Relaxed structures: amorphous Ge19Se45Te36

A learned potential made each cell by melting and quenching, and DFT then relaxed it at 0 K.

A cell of the glass, with its volume free (Ge19Se45Te36), relaxed in r2SCAN+rVV10:
100
Lattice="14.8646 0 0 0 14.8646 0 0 0 14.8646" pbc="T T T"
Se 11.606 0.112 0.013
Ge 8.08 11.478 0.054
Te 3.462 1.206 0.168
Se 10.218 3.686 0.189
Se 14.679 10.247 0.225
Se 1.31 6.532 0.475
Se 9.343 7.817 0.69
Te 14.532 2.701 0.784
Ge 2.007 10.868 0.914
Te 0.985 0.3 0.98
Te 7.718 4.505 1.049
Te 11.887 7.102 0.984
Ge 10.676 1.78 1.459
Se 3.271 8.873 1.521
Te 4.709 12.942 1.685
Se 5.459 5.744 2.062
Te 5.448 10.13 2.074
Te 14.535 6.25 2.442
Se 8.465 11.372 2.427
Se 8.918 0.705 2.634
Ge 9.516 9.193 2.569
Se 2.369 3.621 2.76
Se 5.907 1.985 2.895
Se 1.8 12.231 2.894
Se 11.781 9.728 3.097
Ge 4.666 3.952 3.306
Ge 9.619 5.458 3.323
Te 14.071 12.37 3.292
Se 11.822 2.673 3.413
Te 0.117 8.493 4.103
Se 6.222 13.4 4.071
Se 8.345 7.589 4.181
Ge 9.779 1.999 4.456
Se 10.94 13.234 4.461
Te 14.308 14.861 4.478
Ge 5.226 0.555 4.709
Se 11.726 5.752 4.693
Te 2.261 6.794 4.798
Se 2.83 0.389 4.856
Ge 2.432 2.724 4.958
Se 8.399 3.954 5.041
Ge 11.29 10.99 5.109
Te 5 9.768 5.614
Se 4.297 4.037 5.723
Se 0.33 3.224 5.902
Se 11.673 7.747 6.029
Se 9.116 10.649 6.019
Te 3.327 11.936 6.035
Ge 9.351 8.311 6.275
Te 0.35 10.96 6.396
Se 9.804 1.117 6.639
Ge 11.293 14.134 6.643
Se 3.529 7.959 6.653
Se 12.626 10.616 7.023
Te 5.96 1.352 7.088
Te 9.8 4.746 7.2
Te 13.815 14.499 7.153
Te 14.59 6.757 7.481
Te 6.595 13.682 7.948
Se 7.846 7.923 8.098
Ge 0.858 3.5 8.212
Te 4.146 12.637 8.58
Se 10.305 13.078 8.552
Se 1.696 5.666 8.693
Te 7.653 4.555 8.908
Se 2.311 1.824 9.023
Se 13.51 3.224 9.043
Te 0.917 10.006 8.97
Te 13.128 7.496 9.691
Se 11.01 5.944 9.79
Te 7.853 1.989 9.943
Ge 9.453 7.792 9.883
Se 4.513 8.534 10.169
Se 10.701 9.796 10.166
Te 11.939 14.245 10.171
Te 4.591 4.788 10.637
Te 0.807 12.23 10.579
Ge 2.853 2.877 11.125
Se 7.236 11.642 11.079
Ge 14.113 2.932 11.29
Te 13.114 12.137 11.541
Ge 8.96 10.15 11.764
Te 8.347 13.833 11.847
Se 8.132 7.896 11.86
Se 1.186 8.079 11.898
Se 14.33 0.669 12.069
Se 1.094 4.133 12.135
Te 3.674 0.679 12.326
Te 3.76 8.397 12.436
Te 8.776 2.653 12.476
Se 12.179 3.523 12.54
Te 4.613 5.666 13.214
Se 12.825 7.371 13.455
Se 10.06 10.95 13.725
Ge 13.031 1.676 13.818
Te 6.421 2.814 14.016
Ge 0.128 8.136 14.016
Se 3.309 12.081 14.294
Te 7.118 13.845 14.329
Se 6.431 9.743 14.581

A cell of the glass, with its volume free (Ge19Se45Te36), relaxed in r2SCAN+rVV10:
100
Lattice="14.8828 0 0 0 14.8828 0 0 0 14.8828" pbc="T T T"
Te 5.091 4.505 0.31
Ge 4.603 8.61 0.412
Se 13.84 8.366 0.699
Se 13.52 14.295 0.697
Te 12.038 11.988 0.766
Se 8.094 12.71 0.947
Ge 14.33 10.685 1.1
Se 2.474 14.637 1.131
Se 6.655 1.599 1.167
Te 1.727 5.033 1.244
Se 2.388 8.398 1.272
Se 6.202 8.112 2.106
Ge 8.085 14.852 2.083
Te 11.785 5.29 2.25
Te 10.521 0.898 2.366
Se 4.348 11.607 2.52
Ge 12.943 7.576 2.762
Se 8.365 11.252 2.821
Ge 2.626 10.005 2.998
Ge 6.234 10.279 3.145
Se 0.5 11.12 3.218
Se 7.988 3.954 3.473
Se 5.853 4.921 3.563
Se 11.562 9.191 3.789
Te 2.263 14.722 3.805
Te 2.088 4.351 3.892
Te 4.327 2.8 3.982
Se 10.916 13.791 3.971
Se 7.123 14.589 4.245
Se 14.578 7.321 4.465
Te 14.568 14.355 4.603
Te 13.522 2.053 4.705
Se 11.481 4.959 4.76
Se 8.431 7.618 4.803
Se 2.975 8.573 4.868
Ge 9.145 5.372 5.042
Ge 9.166 14.511 5.424
Se 6.483 10.451 5.506
Ge 13.013 8.712 5.624
Se 9.617 1.853 6.123
Se 13.972 10.77 6.345
Te 4.108 13.986 6.307
Ge 4.618 9.328 6.39
Ge 11.901 1.595 6.68
Te 2.075 12.253 6.92
Ge 7.857 7.309 7.098
Se 8.697 13.117 7.28
Te 5.309 3.561 7.412
Se 8.823 5.126 7.382
Te 5.289 7.044 7.424
Se 12.035 7.523 7.416
Se 6.571 1.389 7.662
Se 12.413 14.405 7.732
Te 1.764 4.699 8.086
Se 12.354 3.39 8.16
Se 12.621 11.173 8.303
Se 8.782 9.013 8.427
Te 3.66 10.59 8.43
Se 2.632 2.36 8.562
Ge 10.306 14.039 8.779
Te 4.906 14.744 8.888
Se 0.487 8.814 8.975
Ge 12.99 8.948 9.084
Te 0.272 1.284 9.3
Se 9.451 1.088 9.88
Te 6.085 4.645 9.917
Ge 11.177 2.703 10.107
Se 2.781 5.982 10.1
Te 6.82 9.303 10.211
Se 13.8 5.514 10.368
Te 10.48 12.009 10.444
Ge 0.724 7.059 10.534
Te 0.824 13.819 10.502
Se 9.979 4.61 10.871
Se 11.861 8.769 11.161
Te 7.183 12.591 11.389
Te 6.097 2.419 11.489
Te 4.517 13.193 11.844
Se 12.555 2.355 12.044
Te 4.032 9.571 11.997
Ge 13.113 6.963 12.109
Te 8.075 8.415 12.455
Se 1.545 4.119 12.55
Te 10.985 13.45 12.737
Se 0.377 7.775 12.78
Se 1.508 14.815 12.81
Ge 11.009 3.961 12.914
Te 3.751 2.646 13.082
Te 8.197 14.519 13.207
Te 4.517 6.981 13.264
Se 8.864 10.55 13.669
Se 11.896 5.963 13.894
Te 5.412 0.083 14.094
Te 7.557 5.086 14.191
Se 4.784 10.708 14.172
Se 0.859 11.322 14.195
Te 0.647 2.935 14.574
Te 9.309 2.887 14.602
Te 10.922 9.428 14.701
Ge 0.722 13.631 14.746

A cell of the glass, with its volume free (Ge19Se45Te36), relaxed in r2SCAN+rVV10:
100
Lattice="14.8724 0 0 0 14.8724 0 0 0 14.8724" pbc="T T T"
Se 5.035 8.673 0.097
Ge 10.544 6.986 0.187
Te 11.185 9.586 0.35
Se 11.011 13.692 0.25
Ge 12.734 0.443 0.417
Ge 7.607 5.345 0.376
Te 0.388 4.281 0.48
Se 9.355 3.753 0.737
Ge 3.438 10.305 0.736
Ge 6.558 10.294 1
Te 0.064 12.266 1.017
Se 4.902 11.875 1.776
Se 3.178 5.019 1.949
Se 5.962 2.177 2.107
Te 1.619 9.304 2.375
Se 6.679 6.043 2.468
Se 7.855 13.377 2.499
Ge 10.2 13.794 2.478
Se 13.069 1.224 2.614
Se 14.489 5.365 2.846
Se 1.629 13.308 2.844
Ge 5.193 4.253 2.959
Te 7.822 9.27 3.053
Te 10.675 1.248 3.518
Ge 1.649 4.528 3.718
Te 10.789 5.307 3.675
Se 10.913 11.957 3.837
Se 1.661 2.153 3.868
Ge 8.552 11.601 3.919
Te 11.714 7.885 4.05
Ge 1.856 11.293 4.041
Ge 5.925 1.578 4.401
Te 4.089 7.607 4.672
Se 4.691 14.449 4.671
Te 8.515 5.225 5.181
Se 5.069 3.633 5.267
Te 14.068 7.204 5.435
Se 3.852 11.314 5.374
Se 7.956 0.932 5.496
Se 13.095 3.023 5.673
Ge 0.356 1.968 5.839
Se 0.265 11.02 5.815
Te 2.319 5.872 5.883
Se 7.618 11.794 6.117
Ge 6.564 13.915 6.058
Se 0.184 14.484 6.131
Te 6.11 7.444 6.586
Te 10.03 8.742 7.114
Ge 2.264 10.876 7.087
Se 9.52 5.225 7.542
Te 10.798 11.261 7.626
Te 11.324 14.865 7.646
Se 1.351 3.011 7.742
Se 12.225 2.37 7.76
Se 3.022 1.354 7.923
Te 13.773 7.765 8.13
Se 2.458 8.742 8.125
Ge 1.321 14.563 8.209
Te 8.307 2.847 8.342
Se 5.76 14.154 8.285
Ge 4.796 8.569 8.547
Te 5.139 4.938 9.008
Te 13.314 11.3 8.982
Se 7.825 0.102 9.087
Te 8.324 7.699 9.171
Se 5.762 10.647 9.196
Te 2.234 12.36 9.208
Te 13.821 5.298 9.366
Ge 12.913 13.845 9.493
Se 14.769 0.363 10.015
Se 4.648 7.038 10.411
Se 7.529 9.761 10.511
Te 7.342 3.986 10.671
Te 11.432 4.86 10.661
Te 5.03 1.624 10.891
Te 3.138 3.754 11.145
Se 11.507 8.601 11.213
Te 10.162 12.222 11.583
Te 1.019 8.118 11.696
Te 3.26 9.885 11.746
Se 11.955 14.001 11.723
Te 3.515 14.374 11.931
Se 9.099 2.281 12
Te 7.546 14.592 12.137
Te 12.172 6.599 12.733
Ge 11.616 10.358 12.799
Te 6.093 12.224 12.833
Se 13.872 11.202 12.948
Te 1.556 2.408 13.138
Se 12.409 2.131 13.582
Se 2.409 11.312 13.643
Se 14.658 9.056 13.654
Se 6.113 4.007 13.957
Ge 8.018 2.529 14.085
Se 8.276 7.299 14.15
Se 8.034 11.103 14.168
Te 3.545 0.932 14.321
Se 14.822 14.443 14.581
Se 7.294 0.348 14.656
Se 12.706 4.096 14.814

A cell of the glass, with its volume free (Ge19Se45Te36), relaxed in r2SCAN+rVV10:
100
Lattice="14.8687 0 0 0 14.8687 0 0 0 14.8687" pbc="T T T"
Te 3.727 6.524 0.093
Se 10.419 3.766 0.159
Te 5.138 9.922 0.454
Se 7.986 13.321 0.576
Se 13.729 9.736 1.246
Te 2.191 13.932 1.238
Te 5.72 12.46 1.372
Se 7.423 2.347 1.556
Ge 0.793 8.465 1.721
Te 4.235 0.812 1.809
Te 2.757 3.117 1.924
Te 6.476 5.825 2.03
Se 10.858 0.413 2.05
Ge 9.755 2.549 2.108
Se 9.415 7.064 2.368
Se 0.227 6.227 2.461
Te 5.429 8.337 2.754
Se 11.704 7.033 2.865
Se 2.298 9.772 3.016
Te 14.003 2.39 3.071
Ge 12.47 9.26 3.189
Te 10.854 11.262 3.173
Te 8.385 10.068 3.729
Se 14.376 12.566 3.7
Ge 1.431 13.943 3.713
Se 10.224 3.648 4.134
Te 2.04 5.778 4.152
Se 10.908 14.847 4.355
Ge 0.679 10.661 4.5
Te 5.948 4.929 4.623
Ge 11.983 2.081 4.733
Te 1.002 1.434 4.791
Te 7.187 12.236 4.939
Se 3.233 12.841 4.904
Se 13.949 9.038 5.091
Se 13.096 5.626 5.596
Se 6.103 0.628 5.886
Te 7.174 6.925 6.045
Te 4.633 8.114 6.219
Ge 0.497 5.712 6.263
Se 1.971 11.479 6.348
Se 4.174 1.929 6.366
Te 7.873 2.171 6.857
Se 12.287 2.112 7.109
Te 10.462 9.465 7.089
Se 13.355 12.387 7.12
Ge 12.196 4.48 7.46
Se 1.037 3.811 7.63
Te 7.748 12.082 7.637
Se 9.969 5.294 7.7
Te 1.322 7.634 7.849
Se 9.858 13.536 7.885
Se 12.567 8.413 8.089
Se 1.048 14.858 8.081
Se 4.719 5.173 8.227
Te 5.023 9.98 8.243
Ge 11.318 11.684 8.183
Ge 4.763 2.8 8.552
Ge 2.405 5.434 8.752
Ge 14.429 13.249 9.033
Se 6.903 1.989 9.195
Se 4.456 13.705 9.224
Se 13.031 5.082 9.625
Te 7.011 8.83 9.707
Ge 2.585 0.147 9.873
Se 0.748 11.366 9.91
Ge 10.691 5.544 10
Te 13.376 1.886 10.194
Se 3.208 2.396 10.313
Ge 12.008 8.844 10.343
Se 11.458 11.159 10.543
Se 12.913 14.224 10.574
Se 10.06 7.63 10.99
Te 2.962 8.03 10.957
Se 2.112 5.635 11.112
Se 9.634 3.814 11.194
Te 7.377 5.228 11.215
Ge 5.165 13.201 11.438
Se 7.478 12.651 11.571
Se 13.842 8.19 11.782
Te 5.555 7.668 11.917
Ge 1.477 12.282 11.967
Se 1.656 14.64 12.027
Te 3.824 11.171 12.361
Se 12.58 2.575 12.54
Se 8.94 1.079 12.809
Se 5.089 0.098 13.041
Se 14.125 4.203 13.308
Ge 7.339 14.265 13.337
Te 12.889 6.443 13.414
Se 6.586 4.241 13.469
Te 11.201 13.209 13.639
Se 0.141 11.637 13.838
Te 11.18 10.465 13.892
Te 2.81 4.025 14.175
Te 1.715 8.259 14.172
Ge 8.335 2.877 14.258
Te 8.466 9.93 14.381
Te 9.123 7.31 14.66
Te 13.692 13.631 14.724

A cell of the glass, with its volume free (Ge19Se45Te36), relaxed in r2SCAN+rVV10:
100
Lattice="14.8637 0 0 0 14.8637 0 0 0 14.8637" pbc="T T T"
Te 14.695 9.024 0.156
Te 0.044 12.537 0.189
Se 4.851 10.473 0.334
Se 9.73 5.429 0.389
Te 13.287 14.64 0.767
Se 7.275 2.922 1.15
Se 2.087 4.582 1.302
Te 6.485 6.75 1.458
Te 6.784 9.49 1.715
Se 3.065 10.612 1.83
Te 2.23 13.919 1.848
Te 3.728 2.749 2.054
Te 2.287 8.121 2.166
Te 12.673 3.474 2.326
Te 12.041 12.323 2.399
Se 9.827 0.796 2.502
Te 14.028 5.975 2.495
Te 11.281 7.638 2.905
Se 1.927 1.305 3.12
Ge 7.76 1.756 3.204
Se 8.169 12.234 3.229
Ge 10.144 13.515 3.521
Se 5.833 0.41 3.657
Se 5.886 6.429 3.919
Se 9.114 8.806 3.869
Se 12.844 9.388 3.957
Te 9.765 4.908 4.155
Te 1.373 12.492 4.155
Se 1.873 8.504 4.628
Ge 8.086 6.829 4.71
Ge 6.901 13.438 4.755
Se 7.879 3.293 4.998
Te 14.016 13.813 4.981
Se 13.964 5.784 5.192
Ge 14.406 8.088 5.2
Se 5.138 11.968 5.347
Te 3.033 4.047 5.497
Se 10.46 13.504 5.87
Se 14.751 2.765 6.325
Se 8.333 14.388 6.44
Te 12.168 2.648 6.732
Ge 0.349 0.483 6.784
Se 2.725 0.116 6.926
Se 6.005 1.482 6.9
Se 7.472 6.916 7.013
Se 8.51 10.818 6.961
Ge 3.726 2.236 7.281
Ge 6.183 11.21 7.346
Te 2.958 6.044 7.353
Se 14.84 8.987 7.353
Se 11.017 7.846 7.508
Ge 8.798 8.654 7.873
Se 4.8 9.386 7.911
Te 9.373 3.769 8.002
Ge 12.729 9.259 8.453
Se 12.535 11.608 8.528
Te 0.614 5.76 8.687
Se 5.956 13.009 8.882
Te 7.03 2.409 9.047
Se 10.178 0.442 9.114
Ge 12.32 1.464 9.058
Te 14.298 14.724 9.208
Se 2.214 12.169 9.633
Te 3.935 3.186 9.713
Te 1.181 3.319 10.008
Ge 5.796 8.785 9.979
Se 4.865 6.592 10.193
Se 8.165 8.6 10.167
Ge 10.214 3.988 10.483
Ge 4.444 12.192 10.51
Se 13.218 8.288 10.607
Te 10.933 11.462 10.634
Se 12.376 3.046 10.857
Te 0.868 8.599 10.885
Ge 10.039 13.908 10.998
Se 10.559 6.159 11.432
Se 7.679 13.975 11.431
Se 5.061 10.23 11.719
Te 1.114 11.222 11.761
Te 2.02 14.65 11.921
Te 8.318 3.157 12.128
Se 4.501 13.817 12.24
Se 0.592 5.024 12.536
Ge 5.099 6.339 12.542
Ge 8.907 5.533 13.027
Te 8.796 10.796 12.984
Se 4.549 4.076 13.085
Se 10.754 14.837 13.085
Se 7.202 7.241 13.283
Te 13.007 10.747 13.369
Te 14.447 1.435 13.562
Ge 8.446 14.44 13.642
Se 3.334 7.447 13.709
Ge 2.559 5.164 13.881
Se 2.132 1.305 14.006
Te 13.952 6.462 14.268
Te 10.728 9.414 14.341
Te 6.439 0.934 14.705
Te 11.655 3.659 14.718
Se 8.193 12.419 14.857

A cell of the glass, with its volume free (Ge19Se45Te36), relaxed in r2SCAN+rVV10:
100
Lattice="14.8036 0 0 0 14.8036 0 0 0 14.8036" pbc="T T T"
Se 7.943 5.091 0.033
Te 8.396 12.704 0.107
Te 12.543 13.454 0.385
Te 0.24 4.38 0.629
Se 11.449 6.375 0.733
Te 2.772 6.939 1.175
Te 5.496 10.14 1.343
Ge 3.498 1.707 1.356
Ge 9.183 6.566 1.433
Te 8.401 9.165 1.369
Te 7.555 1.539 1.606
Te 2.774 11.933 1.756
Te 10.365 14.646 1.751
Te 0.549 10.237 1.908
Te 12.055 8.395 2.188
Te 5.354 0.125 2.379
Te 11.855 2.16 2.482
Te 5.086 6.868 2.638
Se 1.39 8.113 2.993
Se 2.018 2.487 3.054
Se 5.421 4.341 3.051
Se 9.189 5.955 3.759
Se 11.706 11.078 3.834
Te 14.383 13.853 3.754
Ge 11.397 6.855 4.197
Te 6.562 11.405 4.177
Te 7.853 8.96 4.339
Ge 3.601 3.654 4.424
Se 13.026 5.132 4.361
Te 3.563 12.148 4.43
Se 10.187 2.445 4.534
Se 2.012 5.232 5.212
Ge 13.567 11.834 5.202
Ge 10.181 9.904 5.319
Te 9.858 13.501 5.284
Te 1.69 14.147 5.406
Se 0.504 10.245 5.521
Se 7.621 14.553 5.726
Ge 11.841 3.583 5.767
Se 4.451 2.077 6.049
Se 11.259 8.024 6.272
Se 13.446 1.929 6.388
Se 3.332 8.653 6.394
Se 5.542 5.853 6.69
Ge 3.258 6.336 6.914
Se 9.55 11.503 6.943
Se 7.964 3.437 7.117
Ge 5.613 3.633 7.419
Se 4.617 11.847 7.442
Se 13.291 12.452 7.488
Ge 8.191 1.096 7.609
Se 7.281 8.739 7.679
Ge 0.418 11.036 7.776
Ge 5.003 9.505 7.872
Te 11.112 4.751 7.979
Se 1.648 2.364 8.151
Ge 14.18 3.058 8.348
Se 13.594 5.381 8.283
Se 10.396 0.898 8.425
Se 14.584 8.99 8.849
Te 2.547 12.271 8.909
Se 2.117 6.168 9.022
Se 6.601 0.625 9.293
Ge 2.653 3.906 9.616
Te 10.974 9.526 9.611
Te 9.902 13.438 9.564
Se 4.978 3.573 9.74
Ge 7.102 8.644 10.055
Se 4.741 9.048 10.189
Se 13.173 2.496 10.439
Te 13.272 14.801 10.377
Se 7.915 6.524 10.815
Te 8.873 2.968 10.89
Te 8.776 10.589 10.869
Ge 7.85 14.31 11.034
Se 0.939 14.398 10.992
Ge 14.222 9.459 11.152
Se 6.204 12.481 11.359
Se 4.164 0.657 11.467
Te 12.133 7.982 11.637
Se 13.37 11.663 11.587
Se 1.697 3.61 11.824
Te 10.757 4.587 12.097
Te 1.53 6.737 12.296
Se 1.334 9.285 12.532
Se 7.053 2.88 12.623
Te 0.526 12.69 12.87
Ge 3.135 2.119 13.032
Te 4.775 13.584 13.136
Ge 7.444 6.81 13.203
Se 5.048 6.965 13.322
Te 4.991 9.516 13.481
Te 8.164 0.603 13.64
Se 8.76 8.703 13.625
Te 10.703 11.929 13.693
Se 14.319 6.232 13.848
Se 11.161 3.33 14.294
Te 13.495 2.251 14.386
Se 1.965 0.683 14.575
Se 4.429 3.309 14.647
